Relaxed structures: Fm-3m Cs2TeCl6(110) on Pm-3m BaSnO3(110)

1 cell of Cs2TeCl6(110) on 3 of BaSnO3(110), with [1-10] along [1-11]; the film is strained by −2.7% and −2.7% in the plane and +2.4% along its normal. The learned potential PET-MAD placed the film on the substrate, for up to three pairs of terminations. DFT then relaxed up to 6 Å on each side of the interface, with the rest of the substrate held and the rest of the film rigid, and the same atoms of each slab alone.

The interface (21 Ba, 30 Cl, 10 Cs, 63 O, 21 Sn and 5 Te atoms), relaxed in r2SCAN+rVV10:
150
Lattice="4.1233 5.8312 0 -8.2465 5.8312 0 0 0 53.76" pbc="T T F"
O -6.184 4.471 7.089
O -2.061 4.47 7.089
O 2.063 4.471 7.089
Ba -4.122 5.684 8.097
Ba 0.001 5.684 8.097
Ba -4.122 11.515 8.097
O 0.001 2.621 8.241
O -4.122 8.452 8.241
O 0.001 8.452 8.241
Sn -2.06 2.974 8.338
Sn 2.063 2.974 8.338
Sn -2.06 8.805 8.338
O -6.185 7.136 9.537
O -2.061 7.136 9.537
O 2.062 7.136 9.537
O -2.065 4.23 9.909
O 2.058 4.23 9.909
O -2.065 10.061 9.909
O -0.001 0.017 11.168
Ba -0.002 2.889 11.219
Sn -6.185 5.826 11.172
O -4.124 5.848 11.168
Sn -2.062 5.826 11.172
O -0.001 5.848 11.168
Sn 2.061 5.826 11.172
Ba -4.126 8.72 11.219
Ba -0.003 8.72 11.219
O -2.062 1.458 12.641
O -6.185 4.373 12.641
O -2.062 4.373 12.641
O 2.062 4.373 12.641
O -6.185 7.289 12.641
O -2.062 7.289 12.641
Ba 0 0 14.099
O -4.123 2.916 14.099
Sn -2.062 2.916 14.099
O 0 2.916 14.099
Sn 2.062 2.916 14.099
Ba -4.123 5.831 14.099
Ba 0 5.831 14.099
O -4.123 8.747 14.099
Sn -2.062 8.747 14.099
O -2.062 1.458 15.557
O -6.185 4.373 15.557
O -2.062 4.373 15.557
O 2.062 4.373 15.557
O -6.185 7.289 15.557
O -2.062 7.289 15.557
O 0 0 17.015
Ba -4.123 2.916 17.015
Ba 0 2.916 17.015
Sn -6.185 5.831 17.015
O -4.123 5.831 17.015
Sn -2.062 5.831 17.015
O 0 5.831 17.015
Sn 2.062 5.831 17.015
Ba -4.123 8.747 17.015
O -2.062 1.458 18.472
O -6.185 4.373 18.472
O -2.062 4.373 18.472
O 2.062 4.373 18.472
O -6.185 7.289 18.472
O -2.062 7.289 18.472
Ba 0 0 19.93
O -4.123 2.916 19.93
Sn -2.062 2.916 19.93
O 0 2.916 19.93
Sn 2.062 2.916 19.93
Ba -4.123 5.831 19.93
Ba 0 5.831 19.93
O -4.123 8.747 19.93
Sn -2.062 8.747 19.93
O -2.062 1.458 21.388
O -6.185 4.373 21.388
O -2.062 4.373 21.388
O 2.062 4.373 21.388
O -6.185 7.289 21.388
O -2.062 7.289 21.388
O -0.015 0.012 22.816
Ba -0.006 2.933 22.836
Sn -6.19 5.827 22.837
Sn -2.045 5.821 22.844
O 0.019 5.822 22.831
Ba -4.13 8.732 22.795
O -4.128 5.841 22.868
Sn 2.053 5.845 22.852
Ba 0.007 8.725 22.869
O -2.068 4.27 24.147
O 2.119 4.413 24.323
O -6.273 7.27 24.276
O -2.128 10.226 24.342
O -1.952 7.166 24.406
O 2.036 7.281 24.408
O -4.109 8.387 25.474
Ba -0.031 0.098 25.651
O 0.093 2.941 25.709
Ba -4.034 5.721 25.716
Sn -6.119 8.733 25.688
O -0.105 8.803 25.732
Sn -2.066 3 25.776
Sn -2.127 8.739 25.751
Ba -0.018 5.751 25.935
O -2.066 4.556 26.925
O 2.656 4.199 27.187
O -2.846 10.074 27.265
Cl -6.095 7.032 27.612
Cl 2.053 7.283 27.73
Cl -1.986 7.31 27.864
Te -4.209 9.403 28.497
Cs -3.508 4.554 29.543
Cl 2.449 4.894 29.928
Cl -2.643 10.365 30.244
Cs 0.34 1.97 30.256
Cl -4.648 7.516 31.091
Cl 1.139 7.617 31.7
Cl -0.863 4.8 31.78
Cs -2.122 7.73 33.302
Cs 2.33 4.547 33.394
Cl -4.037 4.693 33.527
Cl 0.124 1.746 33.645
Te -1.982 3.254 33.564
Cl -0.946 4.709 35.336
Cl 1.14 7.623 35.339
Cl -5.043 7.621 35.445
Cl -3.008 10.538 35.448
Cs 0.081 1.811 37.272
Cs -4.009 4.692 37.271
Cl 2.149 4.73 37.269
Cl -1.952 7.603 37.272
Te -4.026 9.08 37.271
Cl -5.045 7.623 39.097
Cl -3.008 10.54 39.094
Cl -0.946 4.707 39.207
Cl 1.141 7.621 39.203
Cl 0.11 1.772 41.03
Te -1.965 3.249 41.03
Cl -4.036 4.73 41.028
Cs 2.176 4.692 41.03
Cs -1.981 7.642 41.03
Cl -0.936 4.696 42.877
Cl 1.129 7.634 42.88
Cl -5.044 7.636 42.979
Cl -3.002 10.515 42.981
Cs 0.153 1.751 44.687
Cs -4.073 4.745 44.705
Cl 2.134 4.726 44.83
Cl -1.934 7.599 44.837
Te -4.026 9.077 44.889
Cl -5.087 7.589 46.608
Cl -2.975 10.572 46.607

The strained slab of Fm-3m Cs2TeCl6(110) alone (30 Cl, 10 Cs and 5 Te atoms), relaxed in r2SCAN+rVV10:
45
Lattice="4.1233 5.8312 0 -8.2465 5.8312 0 0 0 32" pbc="T T F"
Cl -5.082 7.57 6.673
Cl -2.975 10.55 6.673
Cl -1.937 7.581 8.443
Te -4.026 9.058 8.38
Cl 2.133 4.703 8.451
Cs 0.14 1.74 8.606
Cs -4.066 4.714 8.594
Cl -5.051 7.602 10.29
Cl -2.995 10.511 10.29
Cl -0.935 4.688 10.423
Cl 1.127 7.598 10.422
Cs 2.218 4.644 12.216
Cs -2.022 7.642 12.214
Cl 0.115 1.762 12.268
Te -1.966 3.227 12.263
Cl -4.045 4.692 12.267
Cl -0.947 4.687 14.071
Cl 1.139 7.601 14.074
Cl -5.045 7.599 14.18
Cl -3.009 10.516 14.183
Cs 0.079 1.789 16.007
Cs -4.011 4.67 16.006
Cl 2.148 4.708 16.005
Cl -1.953 7.581 16.007
Te -4.027 9.058 16.006
Cl -5.046 7.601 17.832
Cl -3.009 10.518 17.829
Cl -0.947 4.685 17.942
Cl 1.14 7.599 17.939
Cl 0.109 1.75 19.765
Te -1.966 3.227 19.765
Cl -4.037 4.708 19.763
Cs 2.174 4.67 19.765
Cs -1.982 7.621 19.765
Cl -0.937 4.674 21.612
Cl 1.128 7.612 21.616
Cl -5.045 7.614 21.715
Cl -3.003 10.493 21.716
Cs 0.152 1.729 23.422
Cs -4.075 4.723 23.441
Cl 2.133 4.704 23.565
Cl -1.935 7.577 23.572
Te -4.027 9.055 23.624
Cl -5.088 7.567 25.343
Cl -2.976 10.55 25.342
